Relaxed structures from a DFT study of F on O's site in amorphous In-Ga-Zn oxide (In:Ga:Zn = 1:2:1)

They can include metastable forms and reference structures, such as a clean host or a free molecule. Learned potentials proposed many of the starting structures, and made any amorphous part.

A periodic cell (FGa36In18O98Zn18, charge +1), relaxed in r2SCAN:
171
Lattice="13.0226 0 0 0 13.0226 0 0 0 13.0226" pbc="T T T"
Ga 3.919 2.756 0.03
Ga 1.852 8.387 0.065
O 10.965 12.991 0.137
Zn 7.068 1.607 0.291
O 0.9 12.202 0.269
O 6.429 9.262 0.445
O 2.317 6.685 0.483
Zn 9.114 6.904 0.62
Ga 6.04 7.466 0.579
O 10.943 2.983 0.88
O 4.043 11.24 0.861
O 7.293 3.624 1.002
Ga 10.822 9.232 0.962
O 6.029 0.056 1.078
Zn 2.208 11.241 1.385
O 8.674 1.315 1.483
O 11.816 7.729 1.539
O 1.615 9.416 1.5
O 9.933 5.415 1.6
O 9.184 8.624 1.584
In 12.32 12.277 1.599
O 4.518 2.502 1.776
In 5.918 10.886 1.825
In 1.639 5.482 1.979
O 11.686 10.419 2.015
In 9.142 3.313 2.083
In 5.518 4.493 2.107
O 5.635 6.665 2.191
O 8.045 11.391 2.212
Ga 11.48 6.127 2.329
Zn 12.425 2.948 2.353
Zn 0.142 8.718 2.519
O 12.792 4.848 2.578
Zn 5.059 0.738 2.684
O 1.365 2.363 2.689
Ga 8.279 0.119 2.77
O 3.28 4.67 2.876
Ga 8.454 9.682 2.915
O 12.262 0.918 2.965
Ga 3.124 2.844 3.031
O 1.046 11.978 3.07
O 6.692 9.258 3.196
O 1.159 7.028 3.292
Ga 1.116 0.79 3.643
O 10.702 3.098 3.639
Ga 5.581 7.873 3.646
O 5.215 11.852 3.646
O 4.035 8.882 3.701
O 6.879 0.927 3.767
O 8.128 4.038 3.846
O 3.462 1.205 3.874
O 9.663 0.081 4.028
O 5.288 3.765 4.076
O 11.179 6.436 4.212
Ga 10.961 1.363 4.254
O 12.675 9.146 4.352
O 9.564 9.743 4.367
Zn 3.887 10.718 4.489
Ga 0.301 10.86 4.468
In 2.295 8.188 4.574
Zn 0.175 5.891 4.717
Zn 10.913 8.42 4.684
In 9.78 4.878 4.784
In 6.875 2.779 5.012
O 5.849 6.72 5.045
Ga 6.242 12.61 5.023
O 1.969 10.255 5.059
Ga 4.899 5.14 5.259
In 9.814 11.54 5.397
O 1.221 0.752 5.481
O 0.66 4.17 5.501
O 12.071 11.751 5.462
O 7.625 11.684 5.757
In 3.339 0.81 5.958
O 11.577 1.357 5.962
O 3.307 5.573 5.993
O 1.086 7.17 5.96
O 8.914 6.322 6.13
O 3.929 11.851 6.139
O 5.685 0.991 6.167
Zn 12.259 3.158 6.319
O 10.459 3.927 6.456
Ga 2.157 4.186 6.52
O 3.69 8.654 6.513
Ga 12.829 0.046 6.632
O 8.083 2.127 6.559
O 6.052 4.403 6.575
Zn 7.064 6.171 6.575
O 3.279 2.75 6.771
O 10.817 8.606 6.826
Zn 12.737 8.086 7.015
In 2.557 10.526 7.135
O 11.89 6.306 7.448
Ga 10.166 6.817 7.353
Ga 9.432 2.943 7.549
In 2.515 7.092 7.503
Zn 7.198 10.979 7.523
O 10.152 11.566 7.485
Ga 6.976 1.048 7.617
O 1.2 12.122 7.564
Zn 4.902 3.316 7.761
Ga 5.035 8.553 7.788
O 6.447 7.387 8.017
O 1.212 8.9 7.971
O 8.352 9.498 8.05
Ga 10.149 9.831 8.092
O 12.643 3.272 8.183
O 1.911 5.162 8.2
O 5.462 10.296 8.152
O 12.167 0.347 8.469
O 7.371 12.587 8.565
O 9.429 1.488 8.706
Ga 10.376 12.959 8.743
O 6.079 2.094 8.806
In 12.82 5.192 8.94
O 9.021 4.044 8.986
O 9.235 6.885 9.029
O 3.82 7.82 8.995
Ga 7.79 8.078 9.032
O 2.825 10.942 9.259
Ga 1.251 12.081 9.399
O 4.087 3.547 9.589
O 10.856 9.35 9.713
Ga 4.593 10.866 9.716
In 12.762 2.009 9.755
Ga 2.607 4.542 9.869
In 1.032 8.942 10.039
Ga 9.579 5.377 10.107
O 0.269 7.019 10.108
O 1.193 0.581 10.444
Ga 5.53 2.77 10.425
O 1.001 3.802 10.414
O 11.352 5.308 10.424
O 0.312 10.834 10.368
O 10.181 12.166 10.376
Zn 6.983 12.768 10.416
In 8.893 2.588 10.539
O 5.054 12.376 10.618
O 5.226 9.413 10.723
O 3.14 5.994 10.816
Ga 4 7.866 10.825
O 7.992 8.617 10.812
Zn 11.563 10.963 10.835
O 6.971 3.767 10.884
O 10.989 2.185 10.972
Ga 9.823 8.796 11.134
Ga 12.177 6.664 11.55
O 2.543 8.85 11.468
O 8.061 0.986 11.619
Ga 6.743 9.708 11.721
O 9.14 4.581 11.777
O 7.461 11.368 11.767
O 5.296 1.905 12.042
O 10.444 7.35 12.061
Ga 1.328 0.648 12.315
Zn 0.725 3.912 12.333
F 0.045 8.408 12.305
In 9.25 12.252 12.267
O 4.727 7.211 12.379
O 10.355 10.146 12.363
Ga 7.156 4.665 12.459
Ga 3.598 5.659 12.564
In 4.588 12.805 12.582
Ga 11.371 1.691 12.686
O 0.173 2.027 12.69
Zn 10.788 4.618 12.82
O 12.583 5.39 12.839
O 2.99 1.101 12.859
O 7.413 6.439 12.923
O 2.557 4.046 13.017
O 5.085 4.573 13.005

A periodic cell (FGa36In18O98Zn18, charge +1), relaxed in HSE06:
171
Lattice="13.0226 0 0 0 13.0226 0 0 0 13.0226" pbc="T T T"
Ga 3.916 2.745 0.016
Ga 1.861 8.361 0.06
O 10.95 13 0.132
Zn 7.083 1.608 0.293
O 0.895 12.213 0.268
O 6.407 9.271 0.439
O 2.334 6.669 0.501
Zn 9.113 6.905 0.634
Ga 6.033 7.47 0.577
O 10.929 2.976 0.874
O 4.05 11.264 0.885
O 7.297 3.637 1.013
Ga 10.804 9.233 0.956
O 6.032 0.063 1.079
Zn 2.199 11.227 1.365
O 8.667 1.333 1.511
O 11.787 7.729 1.547
O 1.622 9.399 1.483
O 9.941 5.414 1.605
O 9.169 8.64 1.581
In 12.311 12.271 1.575
O 4.503 2.502 1.76
In 5.913 10.89 1.841
In 1.664 5.51 2.02
O 11.684 10.421 1.982
In 9.145 3.32 2.092
In 5.497 4.493 2.091
O 5.609 6.669 2.184
Zn 12.422 2.952 2.345
Ga 11.49 6.119 2.331
O 8.02 11.395 2.251
O 12.814 4.852 2.53
Zn 0.125 8.732 2.489
Zn 5.081 0.749 2.695
O 1.354 2.32 2.71
Ga 8.281 0.124 2.778
O 12.239 0.894 2.946
O 3.27 4.636 2.882
Ga 8.44 9.682 2.925
Ga 3.105 2.814 3.012
O 1.021 11.966 3.066
O 6.68 9.247 3.185
O 1.154 7.039 3.309
O 10.724 3.098 3.63
Ga 5.566 7.871 3.641
Ga 1.053 0.762 3.651
O 4.024 8.877 3.734
O 5.229 11.847 3.668
O 6.89 0.939 3.779
O 3.525 1.235 3.892
O 8.175 4.021 3.869
O 9.654 0.087 4.044
O 5.34 3.805 4.057
Ga 10.956 1.363 4.242
O 11.19 6.419 4.212
O 12.677 9.154 4.327
O 9.562 9.746 4.366
Zn 3.906 10.713 4.533
Ga 0.294 10.862 4.471
In 2.266 8.222 4.576
Zn 0.177 5.91 4.748
Zn 10.923 8.428 4.689
In 9.802 4.874 4.799
In 6.887 2.794 5.007
O 5.847 6.726 5.039
Ga 6.268 12.619 5.019
O 1.954 10.261 5.074
Ga 4.91 5.144 5.257
In 9.808 11.539 5.392
O 1.237 0.705 5.474
O 0.664 4.185 5.513
O 12.06 11.745 5.459
O 7.632 11.681 5.758
In 3.349 0.816 5.943
O 11.618 1.358 5.923
O 3.321 5.561 6.003
O 1.103 7.19 5.972
O 8.928 6.311 6.135
O 5.681 0.972 6.167
O 3.89 11.858 6.165
Zn 12.259 3.156 6.327
O 10.445 3.894 6.458
Ga 2.158 4.189 6.53
O 3.692 8.679 6.536
Ga 12.826 0.033 6.628
O 8.049 2.136 6.575
O 6.051 4.405 6.57
Zn 7.067 6.188 6.564
O 3.264 2.741 6.781
O 10.83 8.603 6.836
Zn 12.75 8.069 7.063
In 2.537 10.532 7.145
O 11.886 6.297 7.444
Ga 10.168 6.825 7.358
In 2.544 7.096 7.493
Zn 7.209 10.991 7.533
O 10.149 11.568 7.474
Ga 6.94 1.053 7.621
Ga 9.398 2.946 7.556
O 1.15 12.079 7.585
Zn 4.889 3.328 7.762
Ga 5.039 8.57 7.802
O 6.454 7.408 8.005
O 1.235 8.887 7.996
O 8.358 9.499 8.046
Ga 10.149 9.836 8.083
O 12.69 3.279 8.177
O 1.917 5.182 8.2
O 5.476 10.303 8.174
O 12.153 0.38 8.441
O 7.364 12.605 8.569
O 9.433 1.496 8.711
Ga 10.378 12.968 8.725
O 6.043 2.089 8.81
In 12.826 5.191 8.931
O 9 4.039 8.993
O 9.227 6.881 9.021
O 3.843 7.798 8.995
Ga 7.794 8.083 9.026
O 2.839 10.969 9.255
Ga 1.255 12.065 9.412
O 4.101 3.591 9.597
In 12.758 2.012 9.736
O 10.835 9.347 9.706
Ga 4.597 10.871 9.726
Ga 2.603 4.556 9.868
In 1.041 8.922 10.048
Ga 9.57 5.374 10.099
O 0.244 7.026 10.093
O 1.158 0.571 10.443
Ga 5.53 2.789 10.425
O 1.006 3.801 10.403
O 11.343 5.313 10.381
O 0.326 10.807 10.372
O 10.22 12.169 10.355
Zn 6.979 12.77 10.423
In 8.907 2.59 10.544
O 5.223 9.416 10.729
O 5.064 12.357 10.656
O 3.123 6.004 10.825
Ga 4.007 7.861 10.823
O 7.985 8.617 10.804
Zn 11.57 10.93 10.821
O 6.981 3.755 10.903
O 11.002 2.186 10.967
Ga 9.812 8.79 11.128
Ga 12.156 6.651 11.525
O 2.545 8.833 11.467
O 8.083 0.989 11.618
Ga 6.743 9.713 11.721
O 7.499 11.355 11.747
O 9.142 4.586 11.767
O 5.29 1.911 12.032
O 10.435 7.346 12.048
In 9.275 12.253 12.214
Ga 1.321 0.654 12.31
Zn 0.733 3.915 12.321
F 0.06 8.37 12.312
O 10.356 10.135 12.35
O 4.731 7.203 12.371
Ga 7.157 4.668 12.469
Ga 3.603 5.651 12.558
In 4.59 12.811 12.599
Ga 11.375 1.695 12.682
O 0.173 2.028 12.704
O 2.99 1.092 12.829
Zn 10.778 4.617 12.829
O 12.566 5.381 12.801
O 7.41 6.439 12.938
O 2.575 4.036 12.982
O 5.094 4.58 13.007

A periodic cell (FGa36In18O98Zn18, charge -1), relaxed in r2SCAN:
171
Lattice="13.0226 0 0 0 13.0226 0 0 0 13.0226" pbc="T T T"
O 0.88 12.071 0.087
Zn 7.078 1.56 0.324
O 6.521 9.188 0.443
O 2.187 6.525 0.51
Ga 5.996 7.417 0.529
Zn 2.251 10.717 0.602
O 4.097 11.061 0.594
O 10.855 2.839 0.828
Zn 9.046 6.905 0.811
Ga 10.827 9.167 0.823
O 7.35 3.567 0.944
O 5.997 0 1.05
O 1.337 9.18 1.15
O 8.642 1.183 1.562
O 9.944 5.355 1.63
In 12.396 12.052 1.589
O 4.583 2.444 1.721
In 5.915 10.834 1.741
O 11.865 7.763 1.911
O 9.329 8.489 1.924
In 9.146 3.2 2.106
In 5.552 4.429 2.067
O 11.321 10.426 2.108
In 1.666 5.477 2.185
O 5.704 6.603 2.168
O 8 11.363 2.214
Zn 12.417 2.861 2.273
O 12.82 4.727 2.391
Ga 11.517 6.012 2.421
O 1.417 2.276 2.605
Zn 5.074 0.65 2.682
Zn 0.555 8.475 2.701
O 3.362 4.566 2.773
Ga 8.242 0.032 2.905
O 12.239 0.823 2.868
Ga 3.173 2.752 2.981
Ga 8.403 9.703 2.967
O 1.001 11.901 3.037
O 6.652 9.243 3.188
Ga 1.075 0.719 3.521
O 5.122 11.721 3.526
O 10.733 3 3.567
O 1.293 6.932 3.566
Ga 5.641 7.799 3.617
Zn 11.003 8.918 3.564
O 6.792 0.772 3.844
O 8.12 3.902 3.848
O 4.025 8.674 3.768
O 3.569 1.191 3.884
O 5.358 3.712 4.043
O 9.649 0.036 4.152
Ga 10.993 1.303 4.234
O 11.189 6.215 4.242
Zn 3.786 10.58 4.298
O 12.719 9.189 4.397
O 9.514 9.79 4.431
Ga 0.431 10.893 4.512
In 9.711 4.846 4.794
In 2.668 7.652 4.948
In 6.86 2.635 5.016
O 5.906 6.675 5.035
O 2.051 10.243 5.105
Ga 5.941 12.437 5.141
Ga 4.962 5.083 5.211
O 1.251 0.729 5.331
Zn 12.82 5.977 5.355
In 9.748 11.502 5.546
O 0.636 4.205 5.561
O 3.287 5.624 5.637
O 12.205 11.645 5.635
O 7.483 11.639 5.788
O 11.691 1.315 5.912
In 3.283 0.836 5.968
O 4.142 11.878 5.987
O 8.887 6.302 6.127
O 5.619 1.036 6.194
O 1.032 7.272 6.211
Zn 12.25 3.155 6.334
O 10.373 3.656 6.282
Zn 12.774 8.761 6.443
Ga 2.203 4.329 6.455
Ga 12.937 0.07 6.615
O 8.043 2.09 6.631
O 6.009 4.404 6.608
Zn 7.066 6.144 6.623
O 3.265 2.828 6.709
O 3.592 8.601 6.696
O 10.905 8.69 7.006
In 2.65 10.639 7.104
O 11.762 6.028 7.153
Ga 10.216 6.946 7.221
O 1.559 12.54 7.509
Ga 6.9 1.018 7.619
Ga 9.466 2.853 7.574
Zn 7.199 10.928 7.567
O 10.19 11.571 7.593
Zn 4.858 3.305 7.769
Ga 4.973 8.466 7.908
O 0.981 9.436 7.875
In 2.069 7.424 8.025
O 6.448 7.382 8.046
O 1.997 5.189 8.136
O 12.374 3.357 8.242
O 8.434 9.548 8.151
O 5.479 10.215 8.209
Ga 10.251 9.849 8.285
O 12.279 0.36 8.466
O 7.329 12.573 8.563
O 9.49 1.429 8.766
O 6.044 2.089 8.822
In 12.776 5.302 8.846
O 9.232 6.881 8.919
Ga 10.506 12.934 8.858
O 9.199 4.023 8.995
Ga 7.827 8.077 9.019
O 3.776 7.864 9.154
O 2.878 11.058 9.201
Ga 1.372 12.237 9.331
O 0.595 7.157 9.48
O 4.095 3.61 9.61
In 12.833 2.078 9.726
Ga 4.612 10.91 9.714
Ga 2.592 4.605 9.845
O 10.982 9.284 9.888
Ga 9.681 5.445 10.038
In 0.384 9.143 9.957
O 0.209 11.145 10.212
O 1.298 0.706 10.449
Ga 5.537 2.811 10.423
O 0.96 3.867 10.36
O 11.414 5.873 10.362
Zn 6.952 12.853 10.391
O 10.262 12.094 10.467
O 4.999 12.518 10.475
In 8.97 2.606 10.561
O 7.973 8.638 10.796
O 7.022 3.76 10.863
O 3.012 6.035 10.873
O 5.062 9.528 10.882
O 11.071 2.164 10.97
Ga 3.719 8.039 10.98
Ga 9.794 8.955 11.256
O 2.108 8.879 11.418
Zn 11.872 11.546 11.451
O 8.1 1 11.642
O 9.21 4.633 11.688
Ga 6.706 9.71 11.716
Ga 12.226 6.788 11.831
O 7.226 11.453 11.775
O 5.325 1.892 12.012
Ga 1.379 0.632 12.324
Zn 0.76 3.897 12.324
In 9.132 12.197 12.294
Ga 7.149 4.67 12.438
O 4.574 7.284 12.442
O 10.48 7.657 12.447
F 12.21 9.863 12.515
In 4.666 12.732 12.487
Ga 3.556 5.628 12.58
O 9.68 10.188 12.621
Ga 11.437 1.599 12.665
O 0.225 1.986 12.772
O 2.644 3.914 12.814
O 12.461 5.202 12.775
Ga 1.185 7.952 12.779
O 3.044 0.964 12.917
Zn 10.704 4.547 12.885
O 7.433 6.436 12.909
Ga 3.927 2.639 13.019
O 5.153 4.645 12.982
O 11.128 12.816 12.991

A periodic cell (FGa36In18O98Zn18, charge -1), relaxed in HSE06:
171
Lattice="13.0226 0 0 0 13.0226 0 0 0 13.0226" pbc="T T T"
O 0.882 12.087 0.11
Zn 7.094 1.562 0.328
O 6.494 9.197 0.436
O 2.19 6.512 0.495
Ga 5.99 7.419 0.527
O 4.097 11.084 0.624
Zn 2.245 10.739 0.651
O 10.849 2.83 0.831
Zn 9.05 6.901 0.823
Ga 10.812 9.168 0.815
O 6 0.005 1.043
O 7.352 3.579 0.959
O 1.359 9.168 1.142
O 8.633 1.207 1.595
O 9.957 5.356 1.64
In 12.379 12.054 1.571
O 4.565 2.442 1.704
In 5.912 10.84 1.75
O 11.841 7.771 1.944
O 9.31 8.511 1.902
In 9.152 3.206 2.12
In 5.523 4.43 2.053
O 11.308 10.437 2.086
In 1.684 5.502 2.186
O 5.682 6.606 2.162
O 7.979 11.37 2.241
Zn 12.41 2.879 2.286
O 12.843 4.748 2.36
Ga 11.522 6.013 2.445
O 1.395 2.239 2.611
Zn 5.092 0.66 2.684
Zn 0.551 8.476 2.692
O 3.344 4.536 2.765
Ga 8.239 0.039 2.915
O 12.217 0.793 2.862
Ga 3.144 2.73 2.948
Ga 8.392 9.703 2.963
O 0.98 11.887 3.022
O 6.647 9.236 3.174
Ga 1.029 0.693 3.522
O 1.342 6.96 3.544
O 5.129 11.723 3.534
O 10.752 2.984 3.561
Ga 5.639 7.797 3.612
Zn 11.017 8.991 3.552
O 4.032 8.669 3.795
O 6.796 0.775 3.857
O 3.611 1.226 3.889
O 8.163 3.876 3.876
O 5.406 3.751 4.025
O 9.635 0.041 4.177
Ga 10.991 1.292 4.233
O 11.203 6.158 4.262
Zn 3.802 10.573 4.321
O 12.732 9.204 4.391
O 9.504 9.808 4.423
Ga 0.443 10.902 4.519
In 9.72 4.832 4.827
In 6.864 2.635 5.007
O 5.914 6.682 5.03
In 2.678 7.641 4.957
O 2.058 10.267 5.117
Ga 5.934 12.444 5.146
Ga 4.978 5.091 5.206
O 1.28 0.675 5.317
Zn 12.809 5.954 5.408
O 0.643 4.194 5.582
O 3.295 5.614 5.619
In 9.684 11.505 5.553
O 12.219 11.633 5.644
O 7.464 11.633 5.8
In 3.297 0.85 5.941
O 11.74 1.311 5.883
O 4.142 11.897 5.997
O 8.898 6.286 6.146
O 5.622 1.043 6.189
O 1.034 7.273 6.203
O 10.371 3.622 6.292
Zn 12.254 3.142 6.36
Zn 12.78 8.775 6.439
Ga 2.216 4.327 6.454
Ga 12.944 0.051 6.613
O 8.015 2.114 6.644
O 6 4.415 6.609
Zn 7.065 6.157 6.623
O 3.262 2.819 6.713
O 3.586 8.605 6.698
O 10.909 8.681 7.022
In 2.643 10.651 7.105
O 11.755 6.017 7.181
Ga 10.217 6.945 7.239
O 1.539 12.526 7.522
Ga 6.881 1.032 7.622
Ga 9.439 2.862 7.586
Zn 7.186 10.933 7.591
O 10.175 11.569 7.576
Zn 4.855 3.311 7.772
Ga 4.967 8.469 7.907
O 0.996 9.428 7.876
In 2.07 7.423 8.012
O 6.449 7.399 8.045
O 2.012 5.194 8.127
O 8.431 9.55 8.159
O 5.465 10.215 8.217
O 12.389 3.366 8.262
Ga 10.246 9.85 8.283
O 12.263 0.373 8.454
O 7.311 12.589 8.563
O 9.481 1.435 8.768
O 6.027 2.086 8.831
Ga 10.497 12.942 8.831
In 12.783 5.302 8.861
O 9.223 6.877 8.926
O 9.198 4.022 9.011
Ga 7.827 8.078 9.023
O 3.774 7.85 9.141
O 2.881 11.068 9.192
Ga 1.367 12.227 9.336
O 0.605 7.155 9.459
O 4.11 3.634 9.612
In 12.824 2.074 9.725
Ga 4.601 10.899 9.725
Ga 2.598 4.61 9.834
In 0.419 9.13 9.949
O 10.97 9.294 9.887
Ga 9.686 5.445 10.044
O 0.221 11.12 10.213
O 0.974 3.861 10.343
O 11.413 5.897 10.349
O 1.266 0.694 10.449
Ga 5.544 2.83 10.425
O 10.268 12.096 10.434
Zn 6.93 12.859 10.392
O 4.99 12.49 10.51
In 8.981 2.61 10.569
O 7.97 8.634 10.797
O 7.035 3.756 10.881
O 3.024 6.032 10.865
O 5.065 9.514 10.874
O 11.071 2.161 10.971
Ga 3.725 8.016 10.965
Ga 9.79 8.947 11.251
O 2.119 8.857 11.394
Zn 11.852 11.507 11.421
O 8.113 1.001 11.641
O 9.22 4.634 11.687
Ga 6.703 9.71 11.713
O 7.251 11.441 11.746
Ga 12.222 6.79 11.834
O 5.322 1.897 12
In 9.144 12.193 12.233
Ga 1.368 0.632 12.32
Zn 0.768 3.897 12.306
O 4.58 7.274 12.43
Ga 7.15 4.671 12.452
O 10.476 7.663 12.451
F 12.212 9.858 12.53
In 4.657 12.737 12.505
Ga 3.561 5.623 12.568
O 9.695 10.199 12.595
Ga 11.436 1.599 12.664
O 12.458 5.194 12.742
O 0.22 1.987 12.759
O 2.657 3.91 12.787
Ga 1.203 7.954 12.768
O 3.039 0.964 12.885
Zn 10.707 4.543 12.901
O 7.431 6.436 12.925
Ga 3.925 2.631 13
O 5.159 4.651 12.984
O 11.121 12.818 12.968
